Relaxed structures from a DFT study of an O vacancy near the interface of amorphous HfO2 on amorphous Al2O3

They can include metastable forms and reference structures, such as a clean host or a free molecule. Learned potentials proposed many of the starting structures, and made any amorphous part.

A reaction's end (Al52H2Hf40O157, charge +2), relaxed in r2SCAN:
251
Lattice="11 0 0 0 11 0 0 0 23.3476" pbc="T T T"
O 0.797 4.481 0.12
Hf 0.113 6.53 0.21
Hf 1.25 9.449 0.309
O 2.445 0.121 0.483
Hf 4.691 2.362 0.484
O 9.69 3.089 0.489
O 3.797 5.362 0.494
O 7.252 7.307 0.569
Hf 8.175 1.867 0.781
Hf 4.66 9.822 0.795
Hf 8.191 8.955 1.1
O 1.834 7.536 1.164
O 10.198 8.267 1.157
O 4.516 7.708 1.262
O 8.668 0.029 1.508
O 7.523 4.989 1.479
O 1.045 1.901 1.604
Hf 5.415 5.788 1.842
O 6.405 9.797 1.762
O 5.12 3.792 2.029
O 10.324 5.676 2.005
O 4.197 1.418 2.128
Hf 0.183 3.712 2.083
O 1.081 9.739 2.381
O 3.621 9.909 2.447
O 6.949 1.724 2.535
Hf 2.334 0.603 2.718
Hf 3.003 8.015 3.019
O 1.721 4.305 3.087
Hf 8.521 5.279 3.167
Hf 10.797 8.224 3.157
O 8.526 9.027 3.175
Hf 7.482 10.931 3.325
O 9.61 3.466 3.404
O 4.001 6.288 3.391
O 6.725 6.478 3.437
Hf 5.16 2.531 3.668
O 1.354 7.104 3.749
O 1.011 0.936 4.152
O 9.453 6.911 4.2
O 7.31 4.168 4.438
O 8.982 0.652 4.503
O 3.552 1.489 4.488
Hf 2.586 5.174 4.621
O 4.524 4.161 4.671
Hf 7.469 7.955 4.696
O 3.238 8.898 4.81
O 6.455 9.844 4.764
O 10.862 9.156 4.923
Hf 8.551 2.646 5.003
O 6.567 1.752 5.062
Hf 10.84 0.136 5.394
Hf 5.681 5.602 5.619
O 5.618 7.636 5.606
O 1.996 3.499 5.699
Hf 4.696 9.393 5.946
O 7.632 6.285 6.016
O 9.892 4.986 6.112
O 1.209 6.005 6.074
Hf 10.431 7.166 6.098
O 8.707 8.634 6.131
O 10.273 2.144 6.23
O 3.747 6.012 6.401
Hf 2.85 1.7 6.474
O 4.729 0.34 6.607
O 1.483 0.068 6.757
O 7.937 3.032 6.975
Hf 0.564 4.125 6.996
Hf 6.035 1.808 7.056
O 4.344 2.975 7.182
O 0.857 8.218 7.312
O 9.945 10.663 7.428
O 6.176 4.924 7.506
Hf 8.321 5.096 7.518
Hf 8.07 9.754 7.575
O 7.624 0.663 7.729
Hf 2.492 6.975 7.672
O 3.549 8.844 7.824
O 6.041 9.278 7.803
O 1.46 2.507 7.922
O 9.551 6.895 7.891
Hf 9.406 1.759 8.113
H 5.934 8.374 8.133
Hf 0.686 9.972 8.325
O 9.963 3.792 8.431
O 1.438 5.374 8.445
O 3.439 0.944 8.633
Hf 4.831 4.157 8.864
O 5.978 2.418 9.048
O 4.218 6.119 9.25
Hf 4.04 10.155 9.326
O 10.94 0.848 9.414
O 8.348 9.166 9.404
O 8.305 5.491 9.566
Hf 2.018 1.885 9.741
O 3.053 3.718 9.797
O 2.01 10.357 9.839
Hf 9.427 7.33 9.881
O 10.951 8.718 9.898
O 8.791 2.154 10.019
O 2.16 7.348 9.988
H 5.886 8.348 10.16
O 5.771 10.86 10.31
Hf 1.877 5.332 10.407
O 0.673 3.671 10.549
Hf 9.476 4.011 10.529
Hf 5.601 1.835 10.931
O 5.5 3.969 10.899
Hf 4.417 7.161 10.929
O 10.604 6.014 10.969
O 3.699 9.031 11.099
Hf 7.249 9.641 11.102
O 3.673 1.502 11.211
Hf 10.128 0.845 11.34
Hf 1.467 8.943 11.366
O 8.365 7.882 11.517
O 1.197 1.433 11.683
O 8.15 0.298 11.78
O 8.17 4.429 12.047
O 3.174 5.957 12.002
O 6.088 6.52 12.013
Al 6.441 4.771 12.11
O 10.902 10.099 12.119
O 10.075 2.708 12.16
Al 0.79 3.157 12.282
Al 2.716 1.211 12.736
O 6.434 2.081 12.747
Al 10.721 6.282 12.776
O 1.087 7.454 12.823
O 0.669 4.798 13.036
Al 7.451 7.325 12.976
O 6.787 9.106 12.987
O 2.102 10.424 13.169
Al 8.074 1.349 13.387
O 2.222 2.918 13.355
O 9.054 6.308 13.532
O 4.223 0.635 13.626
Al 2.716 6.602 13.64
O 9.775 0.725 13.678
O 6.549 4.615 13.883
O 3.548 8.187 13.918
Al 0.302 10.66 13.881
Al 8.335 4.541 13.996
Al 5.579 1.534 14.242
Al 3.553 10.003 14.24
O 8.589 2.81 14.34
O 4.338 5.866 14.474
O 6.982 0.463 14.553
Al 1.528 4.081 14.681
O 6.74 7.31 14.726
Al 6.806 9.697 14.679
O 0.844 1.192 14.861
Al 10.195 2.111 14.925
Al 4.878 7.532 15.006
O 1.919 5.834 15.067
Al 5.349 4.618 15.153
O 10.806 9.622 15.21
O 10.817 3.817 15.289
O 5.141 9.485 15.275
O 5.183 2.817 15.396
O 8.209 9.169 15.61
O 8.403 5.208 15.791
O 3.027 10.78 15.752
Al 8.195 7.294 15.897
Al 2.166 1.321 16.037
O 2.382 3.178 15.982
O 9.974 7.064 16.183
O 9.631 1.192 16.325
Al 10.232 5.179 16.421
Al 9.299 10.395 16.369
Al 0.046 8.437 16.499
O 4.304 7.349 16.671
Al 2.258 6.244 16.812
O 5.847 4.899 16.883
Al 4.329 10.29 16.978
O 1.618 7.908 17.135
Al 5.495 2.395 17.157
O 5.279 0.723 17.252
Al 7.634 4.653 17.336
O 0.716 5.478 17.337
O 7.234 2.843 17.36
O 7.361 7.187 17.49
Al 8.495 1.64 17.569
O 10.331 9.667 17.632
O 8 10.958 17.628
O 2.492 1.528 17.736
Al 2.543 3.369 17.771
Al 5.614 7.629 17.807
O 9.573 4.361 17.912
O 3.194 5.169 17.885
O 5.524 9.348 18.013
O 2.968 10.055 18.19
O 4.399 3.156 18.403
Al 4.904 4.981 18.452
Al 2.123 8.642 18.67
Al 6.863 10.238 18.729
O 1.176 3.516 18.932
Al 0.171 5.016 19.016
O 9.126 2.049 19.13
O 7.626 5.135 19.075
Al 2.705 0.483 19.241
O 5.345 6.585 19.171
Al 10.701 10.36 19.226
Al 8.001 6.983 19.288
O 0.873 0.608 19.535
O 9.719 6.914 19.504
Al 8.823 3.837 19.581
O 7.583 8.847 19.569
O 0.698 8.98 19.665
O 1.124 6.249 19.927
O 3.086 7.902 19.912
O 6.703 0.411 20.128
Al 1.017 2.275 20.177
O 5.372 4.424 20.243
O 2.771 1.957 20.28
Al 3.995 3.187 20.358
Al 0.018 7.55 20.442
O 9.458 10.783 20.376
Al 8.272 1.278 20.533
O 10.279 4.232 20.52
O 3.842 10.613 20.535
Al 2.704 6.291 20.732
O 7.859 3.046 20.872
Al 5.742 6.074 20.961
O 2.993 4.514 21.058
O 7.295 6.964 21.057
Al 4.009 8.858 21.124
Al 5.286 0.356 21.305
Al 7.253 8.709 21.298
O 5.091 2.24 21.396
Al 6.392 3.491 21.634
O 4.343 6.94 21.685
O 5.663 9.363 21.735
O 0.486 2.392 21.878
Al 9.588 10.646 22.118
O 0.13 8.076 22.154
O 8.5 1.014 22.313
Al 10.397 3.857 22.323
O 6.384 5.102 22.397
O 1.97 6.307 22.391
O 8.456 9.325 22.444
O 9.5 5.547 22.693
O 3.134 8.893 22.746
Al 2.534 4.525 22.835
O 0.125 10.925 22.876
O 5.176 0.465 23.109
Al 1.388 1.501 23.221
O 2.854 2.773 23.153
Al 7.807 5.784 23.209
O 6.621 2.752 23.29
Al 3.347 7.073 23.335

A reaction's end (Al52H2Hf40O157, charge +2), relaxed in r2SCAN:
251
Lattice="11 0 0 0 11 0 0 0 23.3476" pbc="T T T"
Al 3.318 7.159 0.012
O 0.764 4.514 0.145
Hf 0.062 6.552 0.222
Hf 1.206 9.498 0.34
Hf 4.704 2.295 0.433
O 9.682 3.081 0.511
O 3.764 5.454 0.533
O 2.434 0.164 0.551
O 7.125 7.261 0.62
Hf 8.185 1.843 0.803
Hf 4.535 9.987 0.969
O 10.081 8.235 1.146
Hf 8.089 8.934 1.089
O 1.753 7.599 1.172
O 4.433 7.829 1.322
O 8.608 10.979 1.488
O 7.497 4.978 1.565
O 0.996 1.925 1.684
Hf 5.377 5.822 1.825
O 6.333 9.818 1.81
O 4.422 1.168 2.021
O 5.084 3.764 1.952
O 10.216 5.658 2.021
Hf 0.093 3.765 2.129
O 0.923 9.826 2.374
O 7.098 1.772 2.643
O 3.479 9.937 2.669
Hf 2.362 0.712 2.755
O 1.677 4.38 3.027
Hf 2.913 7.995 3.042
Hf 10.701 8.275 3.133
O 8.469 9.013 3.17
Hf 8.452 5.254 3.292
O 3.933 6.285 3.319
Hf 7.419 10.886 3.345
O 9.562 3.476 3.52
O 6.621 6.45 3.498
Hf 5.287 2.634 3.642
O 1.223 7.125 3.706
O 3.482 1.823 4.148
O 9.431 6.94 4.197
O 7.108 3.981 4.348
O 8.976 0.548 4.506
O 1.266 0.84 4.459
O 4.508 4.222 4.605
Hf 2.598 5.174 4.565
Hf 7.477 7.918 4.723
O 6.39 9.76 4.745
Hf 8.409 2.514 5.029
O 3.206 8.518 4.953
O 10.801 9.124 4.968
O 6.453 1.582 5.162
Hf 10.773 0.072 5.477
O 1.9 3.53 5.574
Hf 5.722 5.544 5.621
O 7.742 6.067 5.801
O 5.761 7.585 5.858
Hf 4.654 9.283 5.951
O 4.179 0.265 6.092
Hf 2.612 1.636 6.082
O 10.046 5.076 6.133
O 1.319 6.056 6.053
Hf 10.509 7.184 6.088
O 10.299 2.068 6.188
O 8.607 8.6 6.214
O 3.81 5.877 6.436
O 1.417 0.022 6.855
O 8.106 3.159 6.912
O 4.348 2.817 7.008
Hf 0.636 4.153 7.01
Hf 5.678 1.261 7.11
O 0.914 8.21 7.332
O 9.9 10.599 7.448
O 7.736 0.805 7.494
O 6.255 4.98 7.525
Hf 8.41 5.101 7.484
Hf 2.567 6.955 7.587
Hf 7.916 9.822 7.553
O 5.854 10.124 7.722
O 1.593 2.457 7.838
O 3.702 8.693 7.791
O 9.597 6.917 7.875
Hf 9.431 1.797 8.059
O 10.063 3.807 8.426
O 1.469 5.416 8.431
Hf 0.657 9.931 8.366
Hf 4.89 3.985 8.628
O 3.807 0.816 8.652
O 5.994 2.286 8.936
O 4.129 5.897 9.273
Hf 4.237 10.001 9.26
O 0.035 0.829 9.387
O 8.272 9.154 9.353
Hf 2.161 1.719 9.627
O 8.359 5.483 9.554
O 3.151 3.564 9.694
O 2.15 10.289 9.783
Hf 9.419 7.308 9.861
O 8.887 2.15 10.008
H 5.73 8.392 9.966
O 10.98 8.674 9.951
O 2.361 7.402 10.052
Hf 2.104 5.24 10.295
O 0.79 3.725 10.535
Hf 9.573 4.042 10.513
O 5.783 10.796 10.483
O 5.598 3.933 10.787
Hf 5.606 1.84 10.883
Hf 4.482 7.012 10.851
O 10.577 6.02 10.978
Hf 7.341 9.67 11.126
O 3.712 1.499 11.238
Hf 10.204 0.899 11.302
O 3.791 9.011 11.3
Hf 1.451 8.937 11.402
O 8.39 7.897 11.521
O 1.275 1.438 11.616
O 8.233 0.299 11.77
O 6.154 6.484 11.928
H 4.349 9.486 11.932
O 8.238 4.402 12.026
Al 6.514 4.718 12.032
O 3.245 5.919 12.01
O 10.175 2.737 12.138
O 10.923 10.118 12.11
Al 0.889 3.181 12.243
Al 2.741 1.211 12.738
O 6.448 2.057 12.707
Al 10.754 6.26 12.758
O 1.122 7.447 12.816
Al 7.47 7.306 12.964
O 6.744 9.089 12.967
O 0.71 4.794 13.066
O 2.11 10.421 13.183
Al 8.099 1.348 13.368
O 2.264 2.905 13.365
O 9.074 6.303 13.52
O 4.238 0.588 13.635
Al 2.75 6.59 13.643
O 9.805 0.749 13.665
O 6.572 4.624 13.822
Al 0.306 10.678 13.886
Al 8.36 4.546 13.972
O 3.543 8.2 13.953
Al 5.596 1.52 14.217
O 8.606 2.815 14.31
Al 3.529 10.005 14.316
O 7.004 0.452 14.522
O 4.369 5.885 14.463
Al 1.535 4.086 14.689
O 6.749 7.311 14.709
Al 6.802 9.69 14.67
O 0.857 1.201 14.869
Al 10.208 2.125 14.916
Al 4.886 7.541 15.026
Al 5.381 4.623 15.111
O 1.949 5.837 15.079
O 10.81 9.626 15.203
O 5.202 2.826 15.348
O 10.823 3.824 15.301
O 5.145 9.488 15.298
O 8.213 9.168 15.594
O 8.403 5.211 15.776
O 3.008 10.79 15.795
Al 8.197 7.295 15.893
O 2.386 3.188 15.999
Al 2.159 1.339 16.064
O 9.973 7.072 16.187
O 9.631 1.201 16.311
Al 10.233 5.183 16.425
Al 9.302 10.402 16.355
Al 0.048 8.447 16.504
O 4.312 7.355 16.686
Al 2.256 6.252 16.828
O 5.842 4.882 16.863
Al 4.328 10.313 17.015
Al 5.49 2.427 17.13
O 1.622 7.922 17.145
O 5.265 0.756 17.196
O 7.237 2.841 17.335
Al 7.634 4.644 17.318
O 0.708 5.498 17.348
O 7.35 7.181 17.48
Al 8.495 1.643 17.559
O 10.336 9.688 17.628
O 8 10.961 17.602
O 2.471 1.546 17.763
Al 2.535 3.386 17.795
Al 5.611 7.645 17.827
O 9.565 4.359 17.907
O 3.19 5.18 17.902
O 5.533 9.368 18.039
O 2.961 10.073 18.215
O 4.405 3.167 18.407
Al 4.907 4.987 18.452
Al 2.117 8.655 18.687
Al 6.907 10.224 18.729
O 1.16 3.547 18.95
Al 0.147 5.053 19.032
O 9.119 2.046 19.126
O 7.61 5.119 19.057
O 5.331 6.59 19.18
Al 10.693 10.376 19.232
Al 2.681 0.507 19.27
Al 8.011 6.953 19.272
O 9.739 6.848 19.488
O 7.667 8.834 19.527
O 0.853 0.631 19.566
Al 8.814 3.832 19.578
O 0.675 8.983 19.665
O 3.069 7.922 19.941
O 1.126 6.255 19.955
O 6.711 0.429 20.089
Al 0.998 2.31 20.202
O 2.753 1.999 20.293
O 5.364 4.438 20.265
Al 3.985 3.213 20.39
Al 0.006 7.551 20.445
O 9.447 10.776 20.388
Al 8.271 1.281 20.537
O 10.263 4.226 20.535
O 3.79 10.65 20.548
Al 2.696 6.312 20.774
O 7.849 3.046 20.873
Al 5.723 6.091 20.988
O 7.284 6.958 21.024
O 2.995 4.538 21.123
Al 3.989 8.893 21.142
Al 7.259 8.7 21.239
Al 5.295 0.313 21.26
O 5.078 2.247 21.424
Al 6.391 3.494 21.648
O 5.676 9.375 21.551
O 4.331 6.975 21.72
O 0.484 2.417 21.914
Al 9.56 10.626 22.133
O 0.073 8.09 22.156
O 8.491 1.009 22.315
Al 10.38 3.871 22.342
O 6.373 5.099 22.428
O 1.947 6.354 22.424
O 8.408 9.306 22.446
O 9.453 5.543 22.716
O 3.121 8.972 22.781
Al 2.518 4.567 22.897
O 0.094 10.957 22.895
O 5.187 0.401 23.043
O 2.833 2.803 23.235
Al 1.358 1.552 23.284
O 6.636 2.728 23.307
Al 7.78 5.743 23.299

A reaction's end (Al52H2Hf40O157, charge +2), relaxed in r2SCAN:
251
Lattice="11 0 0 0 11 0 0 0 23.3476" pbc="T T T"
Al 3.314 7.141 0.045
O 0.748 4.481 0.149
Hf 0.058 6.518 0.252
Hf 1.193 9.457 0.325
Hf 4.68 2.229 0.439
O 9.663 3.061 0.509
O 3.762 5.423 0.549
O 2.431 0.117 0.588
O 7.107 7.229 0.638
Hf 8.159 1.825 0.803
Hf 4.485 9.968 1.048
O 10.044 8.194 1.145
Hf 8.059 8.914 1.061
O 1.767 7.589 1.211
O 4.404 7.803 1.382
O 8.586 10.963 1.478
O 7.482 4.941 1.576
O 0.956 1.876 1.684
Hf 5.374 5.755 1.821
O 6.314 9.794 1.793
O 4.408 1.071 2.037
O 5.06 3.694 1.961
O 10.187 5.588 2.019
Hf 0.043 3.703 2.115
O 0.863 9.868 2.34
O 7.067 1.742 2.642
Hf 2.304 0.658 2.771
O 3.447 9.86 2.837
O 1.679 4.337 2.943
Hf 2.889 7.913 3.129
Hf 10.647 8.362 3.126
O 8.445 9.01 3.152
Hf 8.466 5.24 3.302
Hf 7.394 10.861 3.337
O 3.924 6.218 3.351
O 9.542 3.443 3.536
O 6.609 6.408 3.496
Hf 5.264 2.538 3.65
O 1.141 7.189 3.673
O 3.414 1.817 4.12
O 9.422 6.954 4.162
O 7.098 3.966 4.364
O 8.942 0.517 4.5
O 1.234 0.779 4.475
Hf 2.611 4.972 4.499
O 4.527 4.153 4.57
Hf 7.467 7.915 4.705
O 6.305 9.704 4.66
O 10.768 9.133 4.984
Hf 8.376 2.479 5.054
O 6.431 1.545 5.197
O 3.164 8.159 5.26
Hf 10.718 0.07 5.512
Hf 5.803 5.494 5.509
O 1.795 3.455 5.554
O 7.803 6.055 5.748
O 5.726 7.514 5.807
O 1.378 6.012 5.908
O 4.131 0.214 6.048
Hf 4.677 9.287 5.977
Hf 2.574 1.591 6.083
Hf 10.499 7.206 6.073
O 10.251 2.026 6.185
O 10.103 5.116 6.174
O 8.556 8.65 6.186
O 3.906 5.523 6.598
O 1.404 0.002 6.891
O 4.255 2.748 6.858
O 8.136 3.17 6.918
Hf 0.684 4.207 7.068
Hf 5.616 1.22 7.207
Hf 2.667 7.047 7.19
O 0.914 8.204 7.288
O 9.905 10.589 7.444
O 6.334 5.002 7.455
Hf 8.449 5.114 7.497
O 7.699 0.794 7.607
Hf 7.936 9.796 7.644
O 5.864 10.072 7.629
H 6.974 7.541 7.758
O 3.695 8.705 7.841
O 1.592 2.469 7.855
O 9.586 6.995 7.867
Hf 9.42 1.8 8.082
Hf 4.703 4.165 8.253
O 10.099 3.834 8.429
O 1.534 5.61 8.395
H 6.761 7.745 8.45
Hf 0.66 9.918 8.394
O 3.882 0.79 8.656
O 5.888 2.541 8.804
O 3.976 6.072 9.261
O 10.982 0.811 9.394
Hf 4.278 9.92 9.415
O 8.396 5.53 9.548
O 8.52 9.321 9.456
Hf 2.155 1.632 9.629
O 3.253 3.529 9.593
O 2.123 10.421 9.786
Hf 9.48 7.334 9.894
O 8.86 2.214 10.001
O 0.259 8.488 9.99
O 5.81 8.508 10.091
Hf 2.237 5.115 10.195
O 5.834 0.017 10.414
O 0.879 3.692 10.503
Hf 9.556 4.085 10.534
Hf 5.489 2.057 10.756
O 5.51 4.12 10.872
Hf 4.695 7.028 10.877
O 3.429 8.644 10.941
O 10.565 5.995 11.004
Hf 7.271 9.691 11.099
O 3.641 1.562 11.226
Hf 10.141 0.935 11.313
O 8.43 7.913 11.509
O 1.236 1.433 11.643
Hf 1.451 9.052 11.573
O 8.222 0.348 11.788
O 3.088 6.06 11.845
O 10.179 2.791 12.118
O 8.243 4.434 12.054
Al 6.518 4.721 12.126
O 6.231 6.494 12.072
O 10.874 10.164 12.137
Al 0.896 3.2 12.235
O 6.394 2.129 12.622
Al 2.718 1.247 12.739
Al 10.751 6.264 12.769
O 1.074 7.493 12.845
Al 7.545 7.362 12.995
O 6.855 9.123 13.001
O 0.708 4.806 13.081
O 2.092 10.438 13.194
Al 8.059 1.392 13.33
O 2.265 2.934 13.365
O 4.202 0.638 13.62
O 9.093 6.329 13.556
Al 2.728 6.612 13.584
O 9.786 0.803 13.674
O 6.585 4.596 13.901
O 3.551 8.213 13.893
Al 0.262 10.734 13.912
Al 8.37 4.573 14.014
Al 5.565 1.591 14.132
O 8.593 2.837 14.305
Al 3.569 10.025 14.274
O 4.357 5.874 14.367
O 6.957 0.522 14.496
Al 1.52 4.114 14.69
O 6.756 7.308 14.73
Al 6.808 9.756 14.668
O 0.848 1.228 14.873
Al 10.184 2.156 14.923
Al 4.894 7.538 14.965
Al 5.34 4.623 15.121
O 1.957 5.866 15.062
O 10.792 9.656 15.215
O 10.808 3.85 15.313
O 5.146 9.501 15.266
O 5.161 2.813 15.364
O 8.193 9.204 15.619
O 8.414 5.222 15.806
O 3.029 10.806 15.772
Al 8.184 7.325 15.909
O 2.372 3.206 15.996
Al 2.165 1.352 16.05
O 9.96 7.101 16.211
O 9.625 1.223 16.322
Al 10.227 5.207 16.446
Al 9.294 10.423 16.375
Al 0.045 8.467 16.509
O 4.293 7.323 16.625
Al 2.272 6.273 16.811
O 5.816 4.9 16.863
Al 4.311 10.311 17.009
Al 5.479 2.398 17.136
O 1.615 7.935 17.154
O 5.279 0.725 17.314
O 7.22 2.857 17.332
Al 7.605 4.665 17.32
O 0.718 5.514 17.349
O 7.333 7.165 17.485
Al 8.481 1.662 17.561
O 10.331 9.7 17.638
O 7.987 10.982 17.609
O 2.475 1.549 17.752
Al 2.526 3.394 17.789
Al 5.581 7.608 17.793
O 9.58 4.383 17.94
O 3.181 5.181 17.899
O 5.503 9.329 18.006
O 2.942 10.069 18.21
O 4.397 3.164 18.411
Al 4.89 4.974 18.456
Al 2.1 8.656 18.704
Al 6.845 10.247 18.694
O 1.16 3.543 18.953
Al 0.146 5.042 19.028
O 9.095 2.057 19.133
O 7.591 5.12 19.063
O 5.299 6.581 19.172
Al 10.681 10.376 19.24
Al 2.672 0.504 19.26
Al 7.992 6.969 19.267
O 9.713 6.872 19.517
O 7.64 8.857 19.496
O 0.843 0.633 19.555
Al 8.8 3.841 19.588
O 0.66 8.984 19.688
O 1.103 6.241 19.985
O 3.043 7.909 19.962
O 6.685 0.426 20.097
Al 0.989 2.304 20.202
O 2.742 1.987 20.294
O 5.348 4.427 20.282
Al 3.972 3.2 20.397
O 9.436 10.785 20.393
Al 8.247 1.279 20.535
O 10.257 4.214 20.545
Al 10.993 7.547 20.466
O 3.758 10.633 20.557
Al 2.677 6.297 20.799
O 7.834 3.047 20.889
Al 5.712 6.088 20.987
O 7.259 6.971 21.009
O 2.978 4.518 21.143
Al 7.248 8.716 21.202
Al 3.973 8.878 21.156
Al 5.271 0.283 21.267
O 5.053 2.228 21.449
O 5.662 9.363 21.525
Al 6.369 3.483 21.66
O 4.316 6.957 21.737
O 0.474 2.395 21.918
Al 9.55 10.629 22.134
O 0.095 8.076 22.187
O 8.471 1.002 22.319
Al 10.374 3.852 22.337
O 6.371 5.093 22.435
O 8.399 9.296 22.43
O 1.941 6.33 22.461
O 9.45 5.535 22.727
O 3.124 8.95 22.809
Al 2.507 4.535 22.915
O 0.099 10.943 22.885
O 5.144 0.34 23.057
Al 1.337 1.51 23.285
O 6.603 2.703 23.317
O 2.814 2.764 23.257
Al 7.778 5.719 23.316
